Relaxed structures from a DFT study of MeNH2 adsorbed on hydroxylated anatase TiO2(001), with 4.7 terminal OH per nm²

They can include metastable forms and reference structures, such as a clean host or a free molecule. Learned potentials proposed many of the starting structures, and made any amorphous part.

A slab (CH17NO78Ti36), relaxed in r2SCAN+rVV10 with the first 63 atoms held:
133
Lattice="11.3252 0 0 0 11.3252 0 0 0 29" pbc="T T F"
H 8.209 0.358 5
H 1.219 0.565 5.51
H 5.074 3.08 5.616
O 7.602 0.597 5.709
H 11.316 2.146 5.725
O 0.296 0.587 5.818
O 3.492 0.589 5.821
H 3.692 1.567 5.768
H 7.426 2.144 5.76
O 11.254 3.138 5.788
O 4.137 3.077 5.883
O 7.269 3.125 5.881
O 0.017 5.879 6.621
O 3.733 5.895 6.627
O 7.56 5.909 6.598
O 11.28 9.149 6.622
O 3.805 9.166 6.598
O 7.571 9.197 6.658
Ti 11.31 4.165 7.205
Ti 3.755 10.856 7.22
Ti 7.536 10.867 7.233
Ti 3.772 4.221 7.28
Ti 7.527 4.213 7.252
Ti 11.322 10.812 7.269
Ti -0.001 7.499 7.414
Ti 3.772 7.538 7.405
Ti 7.549 7.511 7.417
O 9.453 11.131 7.65
O 5.666 11.151 7.643
O 1.909 3.917 7.657
O 9.411 4.004 7.693
O 5.644 4.198 7.778
O 5.663 7.532 7.775
O 9.434 7.519 7.785
O 1.884 7.566 7.78
O 1.871 10.9 7.752
O 3.765 3.738 9.233
O 7.541 3.722 9.218
O 11.323 3.737 9.187
O 7.551 11.246 9.197
O 11.315 11.25 9.237
O 3.781 11.277 9.204
O 3.774 7.502 9.328
O 7.546 7.479 9.333
O 11.324 7.494 9.337
Ti 1.874 3.714 9.639
Ti 9.431 3.734 9.633
Ti 5.655 11.305 9.639
Ti 9.438 11.298 9.65
Ti 5.659 3.75 9.663
Ti 1.887 7.501 9.727
Ti 5.658 7.518 9.728
Ti 9.437 7.51 9.728
Ti 1.89 11.271 9.658
O 1.877 1.839 10.058
O 5.665 1.846 10.059
O 9.434 1.844 10.06
O 1.883 5.615 10.093
O 5.657 5.631 10.125
O 9.435 5.617 10.103
O 1.894 9.389 10.119
O 5.66 9.404 10.093
O 9.427 9.398 10.096
O 5.635 11.285 11.606
O 9.458 11.296 11.643
O 1.901 3.722 11.662
O 5.663 3.719 11.695
O 9.378 3.724 11.659
O 1.881 7.511 11.667
O 5.656 7.521 11.7
O 9.459 7.503 11.697
O 1.875 11.297 11.665
Ti 1.861 9.414 12.048
Ti 5.677 9.41 12.031
Ti 5.635 1.825 12.078
Ti 1.875 1.867 12.095
Ti 9.406 1.867 12.079
Ti 1.883 5.616 12.085
Ti 5.669 5.589 12.119
Ti 9.423 5.592 12.117
Ti 9.496 9.412 12.053
O 3.776 9.413 12.438
O 7.569 9.408 12.422
O 3.749 1.822 12.538
O 7.526 1.773 12.485
O 11.302 1.862 12.504
O 11.321 5.544 12.511
O 3.78 5.622 12.52
O 0.021 9.389 12.469
O 7.533 5.651 12.56
O 5.651 1.465 13.993
O 1.893 6.04 13.972
O 1.891 9.366 14.016
O 9.464 9.41 13.998
O 5.68 9.494 13.987
O 1.861 1.796 14.104
O 9.376 1.836 14.069
O 5.631 5.749 14.117
O 9.439 5.702 14.072
Ti 3.808 9.425 14.334
Ti 7.592 9.399 14.324
Ti 3.767 1.428 14.518
Ti 7.532 1.399 14.459
Ti 11.296 1.548 14.462
Ti 0 5.983 14.474
Ti 3.771 6.086 14.466
Ti 0.052 9.378 14.484
Ti 7.554 6.029 14.558
O 11.188 11.206 14.904
O 11.168 7.659 15.038
O 3.838 7.771 15.105
O 7.55 7.752 15.092
O 7.627 11.066 15.109
O 3.674 11.06 15.155
O 4.035 2.485 15.922
O 7.216 2.495 15.917
O 0.363 4.981 15.914
O 3.366 4.971 15.882
H 3.826 3.463 15.979
O 7.582 5.061 16.03
O 11.164 2.496 16.076
H 0.165 4.008 16.052
H 7.522 4.07 16.068
H 2.404 4.939 16.065
H 6.284 2.481 16.198
H 1.549 10.277 16.517
H 10.34 2.418 16.569
N 0.811 9.582 16.613
H 2.106 7.944 16.824
H 0.067 10.053 17.119
C 1.294 8.415 17.374
H 0.487 7.694 17.474
H 1.652 8.703 18.365

A slab (CH17NO78Ti36), relaxed in r2SCAN+rVV10 with the first 63 atoms held:
133
Lattice="11.3252 0 0 0 11.3252 0 0 0 29" pbc="T T F"
H 8.209 0.358 5
H 1.219 0.565 5.51
H 5.074 3.08 5.616
O 7.602 0.597 5.709
H 11.316 2.146 5.725
O 0.296 0.587 5.818
O 3.492 0.589 5.821
H 3.692 1.567 5.768
H 7.426 2.144 5.76
O 11.254 3.138 5.788
O 4.137 3.077 5.883
O 7.269 3.125 5.881
O 0.017 5.879 6.621
O 3.733 5.895 6.627
O 7.56 5.909 6.598
O 11.28 9.149 6.622
O 3.805 9.166 6.598
O 7.571 9.197 6.658
Ti 11.31 4.165 7.205
Ti 3.755 10.856 7.22
Ti 7.536 10.867 7.233
Ti 3.772 4.221 7.28
Ti 7.527 4.213 7.252
Ti 11.322 10.812 7.269
Ti -0.001 7.499 7.414
Ti 3.772 7.538 7.405
Ti 7.549 7.511 7.417
O 9.453 11.131 7.65
O 5.666 11.151 7.643
O 1.909 3.917 7.657
O 9.411 4.004 7.693
O 5.644 4.198 7.778
O 5.663 7.532 7.775
O 9.434 7.519 7.785
O 1.884 7.566 7.78
O 1.871 10.9 7.752
O 3.765 3.738 9.233
O 7.541 3.722 9.218
O 11.323 3.737 9.187
O 7.551 11.246 9.197
O 11.315 11.25 9.237
O 3.781 11.277 9.204
O 3.774 7.502 9.328
O 7.546 7.479 9.333
O 11.324 7.494 9.337
Ti 1.874 3.714 9.639
Ti 9.431 3.734 9.633
Ti 5.655 11.305 9.639
Ti 9.438 11.298 9.65
Ti 5.659 3.75 9.663
Ti 1.887 7.501 9.727
Ti 5.658 7.518 9.728
Ti 9.437 7.51 9.728
Ti 1.89 11.271 9.658
O 1.877 1.839 10.058
O 5.665 1.846 10.059
O 9.434 1.844 10.06
O 1.883 5.615 10.093
O 5.657 5.631 10.125
O 9.435 5.617 10.103
O 1.894 9.389 10.119
O 5.66 9.404 10.093
O 9.427 9.398 10.096
O 5.643 11.283 11.598
O 9.438 11.299 11.639
O 1.876 3.726 11.675
O 5.673 3.727 11.692
O 9.417 3.73 11.681
O 1.875 7.511 11.675
O 5.657 7.516 11.697
O 9.445 7.51 11.687
O 1.886 11.295 11.653
Ti 1.874 9.413 12.044
Ti 5.654 9.409 12.03
Ti 9.446 9.416 12.032
Ti 5.646 1.825 12.069
Ti 1.869 1.852 12.116
Ti 9.445 1.862 12.108
Ti 1.876 5.605 12.094
Ti 5.662 5.587 12.114
Ti 9.446 5.598 12.12
O 3.768 9.426 12.436
O 7.546 9.426 12.42
O 11.323 9.439 12.439
O 7.54 1.822 12.509
O 3.771 1.865 12.527
O 3.781 5.633 12.527
O 11.321 5.614 12.543
O 11.31 1.86 12.552
O 7.542 5.65 12.568
O 5.661 1.338 13.948
O 1.896 5.981 14.005
O 1.882 9.365 13.997
O 5.663 9.412 13.98
O 9.431 9.362 13.975
O 1.908 1.597 14.065
O 9.381 1.642 14.093
O 5.641 5.729 14.124
O 9.449 5.828 14.083
Ti 7.549 9.366 14.333
Ti 7.524 1.33 14.446
Ti 3.769 9.392 14.353
Ti 11.319 9.408 14.379
Ti 3.784 1.363 14.49
Ti 7.558 6.032 14.527
Ti 0.016 6.084 14.526
Ti 3.775 6.061 14.483
Ti -0.001 1.418 14.567
O 3.817 7.731 15.123
O 7.531 7.72 15.124
O 7.591 11.002 15.138
O 11.302 7.759 15.178
O 3.747 11.009 15.168
O 11.294 11.009 15.193
O 7.085 2.44 15.887
O 4.134 2.457 15.863
O 11.31 2.504 15.884
H 3.876 3.423 15.937
H 0.226 3.989 15.87
H 7.294 4.014 15.897
O 3.43 4.923 15.908
O 0.235 5.005 15.935
O 7.606 4.958 15.979
H 6.118 2.405 16.053
H 2.49 4.923 16.159
H 10.129 2.965 16.777
H 8.95 4.194 16.898
N 9.397 3.416 17.419
H 8.653 2.739 17.58
H 10.802 4.614 18.387
C 10.039 3.891 18.663
H 10.499 3.048 19.172
H 9.297 4.358 19.307

A slab (CH17NO78Ti36), relaxed in r2SCAN+rVV10 with the first 63 atoms held:
133
Lattice="11.3252 0 0 0 11.3252 0 0 0 29" pbc="T T F"
H 8.209 0.358 5
H 1.219 0.565 5.51
H 5.074 3.08 5.616
O 7.602 0.597 5.709
H 11.316 2.146 5.725
O 0.296 0.587 5.818
O 3.492 0.589 5.821
H 3.692 1.567 5.768
H 7.426 2.144 5.76
O 11.254 3.138 5.788
O 4.137 3.077 5.883
O 7.269 3.125 5.881
O 0.017 5.879 6.621
O 3.733 5.895 6.627
O 7.56 5.909 6.598
O 11.28 9.149 6.622
O 3.805 9.166 6.598
O 7.571 9.197 6.658
Ti 11.31 4.165 7.205
Ti 3.755 10.856 7.22
Ti 7.536 10.867 7.233
Ti 3.772 4.221 7.28
Ti 7.527 4.213 7.252
Ti 11.322 10.812 7.269
Ti -0.001 7.499 7.414
Ti 3.772 7.538 7.405
Ti 7.549 7.511 7.417
O 9.453 11.131 7.65
O 5.666 11.151 7.643
O 1.909 3.917 7.657
O 9.411 4.004 7.693
O 5.644 4.198 7.778
O 5.663 7.532 7.775
O 9.434 7.519 7.785
O 1.884 7.566 7.78
O 1.871 10.9 7.752
O 3.765 3.738 9.233
O 7.541 3.722 9.218
O 11.323 3.737 9.187
O 7.551 11.246 9.197
O 11.315 11.25 9.237
O 3.781 11.277 9.204
O 3.774 7.502 9.328
O 7.546 7.479 9.333
O 11.324 7.494 9.337
Ti 1.874 3.714 9.639
Ti 9.431 3.734 9.633
Ti 5.655 11.305 9.639
Ti 9.438 11.298 9.65
Ti 5.659 3.75 9.663
Ti 1.887 7.501 9.727
Ti 5.658 7.518 9.728
Ti 9.437 7.51 9.728
Ti 1.89 11.271 9.658
O 1.877 1.839 10.058
O 5.665 1.846 10.059
O 9.434 1.844 10.06
O 1.883 5.615 10.093
O 5.657 5.631 10.125
O 9.435 5.617 10.103
O 1.894 9.389 10.119
O 5.66 9.404 10.093
O 9.427 9.398 10.096
O 5.646 11.286 11.605
O 9.442 11.296 11.636
O 1.878 3.723 11.675
O 5.669 3.725 11.693
O 9.419 3.727 11.679
O 1.877 7.512 11.671
O 5.661 7.517 11.699
O 9.434 7.509 11.688
O 1.883 11.292 11.652
Ti 1.88 9.411 12.04
Ti 5.658 9.409 12.029
Ti 9.435 9.415 12.03
Ti 5.655 1.829 12.079
Ti 1.879 1.854 12.11
Ti 9.437 1.864 12.097
Ti 1.875 5.608 12.094
Ti 5.668 5.588 12.124
Ti 9.43 5.6 12.126
O 3.769 9.412 12.435
O 7.546 9.416 12.422
O 11.321 9.402 12.436
O 7.547 1.818 12.511
O 11.313 1.843 12.544
O 3.77 1.852 12.531
O 3.776 5.623 12.53
O 11.319 5.594 12.544
O 7.539 5.625 12.579
O 5.667 1.406 13.976
O 1.891 6.035 13.991
O 1.881 9.406 13.998
O 9.434 9.415 13.979
O 5.66 9.455 13.979
O 1.894 1.613 14.066
O 9.405 1.652 14.08
O 5.629 5.775 14.121
O 9.45 5.863 14.073
Ti 7.546 9.393 14.345
Ti 3.773 9.411 14.352
Ti 11.318 9.399 14.36
Ti 3.787 1.384 14.498
Ti 7.54 1.365 14.473
Ti 11.315 1.408 14.531
Ti 0.007 6.079 14.514
Ti 3.768 6.088 14.477
Ti 7.555 6.049 14.564
O 3.81 7.764 15.127
O 7.527 7.765 15.135
O 11.304 7.78 15.164
O 3.738 11.033 15.18
O 7.585 11.031 15.154
O 11.315 11.05 15.177
O 4.039 2.466 15.895
O 7.186 2.497 15.884
H 3.825 3.446 15.937
O 3.389 4.944 15.885
O 0.245 4.98 15.886
O 0.006 2.433 15.979
H 0.1 3.988 15.967
H 7.554 4.054 16.045
O 7.614 5.045 16.006
H 6.239 2.513 16.114
H 2.437 4.931 16.093
H 0.17 1.917 16.952
H 1.891 0.032 17.079
H 2.525 1.478 17.849
C 1.835 0.645 17.976
N 0.461 1.168 18.102
H 11.116 0.409 18.151
H 2.136 0.049 18.839
H 0.354 1.725 18.942

A slab (CH17NO78Ti36), relaxed in r2SCAN+rVV10 with the first 63 atoms held:
133
Lattice="11.3252 0 0 0 11.3252 0 0 0 29" pbc="T T F"
H 8.209 0.358 5
H 1.219 0.565 5.51
H 5.074 3.08 5.616
O 7.602 0.597 5.709
H 11.316 2.146 5.725
O 0.296 0.587 5.818
O 3.492 0.589 5.821
H 3.692 1.567 5.768
H 7.426 2.144 5.76
O 11.254 3.138 5.788
O 4.137 3.077 5.883
O 7.269 3.125 5.881
O 0.017 5.879 6.621
O 3.733 5.895 6.627
O 7.56 5.909 6.598
O 11.28 9.149 6.622
O 3.805 9.166 6.598
O 7.571 9.197 6.658
Ti 11.31 4.165 7.205
Ti 3.755 10.856 7.22
Ti 7.536 10.867 7.233
Ti 3.772 4.221 7.28
Ti 7.527 4.213 7.252
Ti 11.322 10.812 7.269
Ti -0.001 7.499 7.414
Ti 3.772 7.538 7.405
Ti 7.549 7.511 7.417
O 9.453 11.131 7.65
O 5.666 11.151 7.643
O 1.909 3.917 7.657
O 9.411 4.004 7.693
O 5.644 4.198 7.778
O 5.663 7.532 7.775
O 9.434 7.519 7.785
O 1.884 7.566 7.78
O 1.871 10.9 7.752
O 3.765 3.738 9.233
O 7.541 3.722 9.218
O 11.323 3.737 9.187
O 7.551 11.246 9.197
O 11.315 11.25 9.237
O 3.781 11.277 9.204
O 3.774 7.502 9.328
O 7.546 7.479 9.333
O 11.324 7.494 9.337
Ti 1.874 3.714 9.639
Ti 9.431 3.734 9.633
Ti 5.655 11.305 9.639
Ti 9.438 11.298 9.65
Ti 5.659 3.75 9.663
Ti 1.887 7.501 9.727
Ti 5.658 7.518 9.728
Ti 9.437 7.51 9.728
Ti 1.89 11.271 9.658
O 1.877 1.839 10.058
O 5.665 1.846 10.059
O 9.434 1.844 10.06
O 1.883 5.615 10.093
O 5.657 5.631 10.125
O 9.435 5.617 10.103
O 1.894 9.389 10.119
O 5.66 9.404 10.093
O 9.427 9.398 10.096
O 5.663 11.299 11.629
O 9.424 11.281 11.604
O 1.89 3.726 11.671
O 5.644 3.729 11.693
O 9.435 3.723 11.684
O 1.87 7.513 11.667
O 5.671 7.518 11.696
O 9.429 7.506 11.694
O 1.886 11.294 11.658
Ti 1.877 9.416 12.039
Ti 5.671 9.417 12.033
Ti 9.423 9.403 12.035
Ti 5.678 1.845 12.114
Ti 9.416 1.833 12.074
Ti 1.882 1.866 12.097
Ti 1.873 5.618 12.09
Ti 5.665 5.595 12.121
Ti 9.433 5.582 12.126
O 3.771 9.411 12.425
O 7.547 9.43 12.44
O 11.316 9.414 12.435
O 0.002 1.831 12.512
O 7.548 1.871 12.513
O 3.772 5.636 12.526
O 11.32 5.599 12.542
O 3.762 1.82 12.553
O 7.54 5.621 12.582
O 9.449 1.357 13.955
O 1.89 6.052 13.983
O 1.886 9.376 13.989
O 5.655 9.421 13.978
O 9.431 9.424 13.99
O 5.666 1.572 14.059
O 1.859 1.713 14.098
O 5.621 5.786 14.116
O 9.454 5.814 14.091
Ti 3.772 9.408 14.335
Ti 7.544 9.39 14.381
Ti 11.316 9.396 14.356
Ti 7.582 1.347 14.52
Ti 3.772 1.415 14.503
Ti 11.311 1.379 14.462
Ti 0.011 6.08 14.516
Ti 3.763 6.098 14.472
Ti 7.55 6.033 14.558
O 3.81 7.768 15.129
O 0.053 11.043 15.142
O 3.751 11.062 15.127
O 7.529 7.737 15.153
O 11.295 7.769 15.159
O 7.508 10.977 15.237
O 7.805 2.433 15.84
O 10.89 2.545 15.834
H 7.71 3.97 15.905
O 0.323 5.004 15.911
O 3.364 4.96 15.891
O 3.844 2.461 15.986
H 9.932 2.57 16.019
H 3.661 3.452 15.95
H 0.056 4.041 15.952
O 7.565 4.967 15.969
H 2.406 4.982 16.09
H 6.745 2.361 17.009
H 5.058 2.32 17.066
N 5.914 2.393 17.681
H 5.858 4.482 17.713
H 5.954 1.585 18.295
C 5.885 3.669 18.435
H 6.786 3.757 19.036
H 5.001 3.7 19.067

A slab (CH17NO78Ti36), relaxed in r2SCAN+rVV10 with the first 63 atoms held:
133
Lattice="11.3252 0 0 0 11.3252 0 0 0 29" pbc="T T F"
H 8.209 0.358 5
H 1.219 0.565 5.51
H 5.074 3.08 5.616
O 7.602 0.597 5.709
H 11.316 2.146 5.725
O 0.296 0.587 5.818
O 3.492 0.589 5.821
H 3.692 1.567 5.768
H 7.426 2.144 5.76
O 11.254 3.138 5.788
O 4.137 3.077 5.883
O 7.269 3.125 5.881
O 0.017 5.879 6.621
O 3.733 5.895 6.627
O 7.56 5.909 6.598
O 11.28 9.149 6.622
O 3.805 9.166 6.598
O 7.571 9.197 6.658
Ti 11.31 4.165 7.205
Ti 3.755 10.856 7.22
Ti 7.536 10.867 7.233
Ti 3.772 4.221 7.28
Ti 7.527 4.213 7.252
Ti 11.322 10.812 7.269
Ti -0.001 7.499 7.414
Ti 3.772 7.538 7.405
Ti 7.549 7.511 7.417
O 9.453 11.131 7.65
O 5.666 11.151 7.643
O 1.909 3.917 7.657
O 9.411 4.004 7.693
O 5.644 4.198 7.778
O 5.663 7.532 7.775
O 9.434 7.519 7.785
O 1.884 7.566 7.78
O 1.871 10.9 7.752
O 3.765 3.738 9.233
O 7.541 3.722 9.218
O 11.323 3.737 9.187
O 7.551 11.246 9.197
O 11.315 11.25 9.237
O 3.781 11.277 9.204
O 3.774 7.502 9.328
O 7.546 7.479 9.333
O 11.324 7.494 9.337
Ti 1.874 3.714 9.639
Ti 9.431 3.734 9.633
Ti 5.655 11.305 9.639
Ti 9.438 11.298 9.65
Ti 5.659 3.75 9.663
Ti 1.887 7.501 9.727
Ti 5.658 7.518 9.728
Ti 9.437 7.51 9.728
Ti 1.89 11.271 9.658
O 1.877 1.839 10.058
O 5.665 1.846 10.059
O 9.434 1.844 10.06
O 1.883 5.615 10.093
O 5.657 5.631 10.125
O 9.435 5.617 10.103
O 1.894 9.389 10.119
O 5.66 9.404 10.093
O 9.427 9.398 10.096
O 5.64 11.281 11.595
O 9.437 11.298 11.637
O 1.876 3.728 11.675
O 5.673 3.728 11.692
O 9.417 3.731 11.681
O 1.877 7.513 11.672
O 5.661 7.516 11.698
O 9.445 7.509 11.689
O 1.885 11.296 11.655
Ti 1.875 9.414 12.044
Ti 5.654 9.408 12.031
Ti 9.445 9.416 12.033
Ti 5.643 1.822 12.068
Ti 1.864 1.853 12.119
Ti 9.442 1.859 12.108
Ti 1.882 5.606 12.091
Ti 5.666 5.585 12.115
Ti 9.449 5.596 12.12
O 3.769 9.428 12.438
O 7.546 9.431 12.423
O 11.322 9.443 12.441
O 7.534 1.827 12.506
O 3.767 1.869 12.528
O 0 5.618 12.541
O 3.786 5.633 12.527
O 11.307 1.865 12.553
O 7.548 5.651 12.573
O 5.655 1.309 13.937
O 1.903 6 13.995
O 1.882 9.356 13.997
O 5.663 9.402 13.982
O 9.431 9.359 13.976
O 1.903 1.601 14.07
O 9.374 1.617 14.079
O 5.646 5.722 14.128
O 9.457 5.811 14.092
Ti 7.549 9.362 14.336
Ti 7.516 1.322 14.44
Ti 3.768 9.388 14.356
Ti 11.319 9.411 14.381
Ti 3.78 1.358 14.485
Ti 7.562 6.021 14.532
Ti 0.027 6.088 14.519
Ti 3.779 6.062 14.484
Ti 11.312 1.422 14.571
O 3.821 7.729 15.13
O 7.538 7.709 15.125
O 7.585 10.993 15.144
O 11.299 7.755 15.178
O 3.74 11.005 15.169
O 11.297 11.007 15.196
O 4.147 2.463 15.847
O 7.068 2.458 15.845
H 0.259 3.99 15.839
O 11.27 2.516 15.875
H 3.872 3.424 15.925
H 7.317 3.991 15.898
O 3.413 4.92 15.898
O 0.293 5.005 15.929
H 6.099 2.434 16.01
O 7.616 4.944 15.99
H 2.468 4.922 16.135
H 10.161 3.169 16.852
H 8.919 4.341 16.908
N 9.605 3.809 17.493
H 10.284 4.484 17.838
H 8.219 2.375 18.107
C 8.923 3.062 18.57
H 9.659 2.507 19.146
H 8.386 3.754 19.214
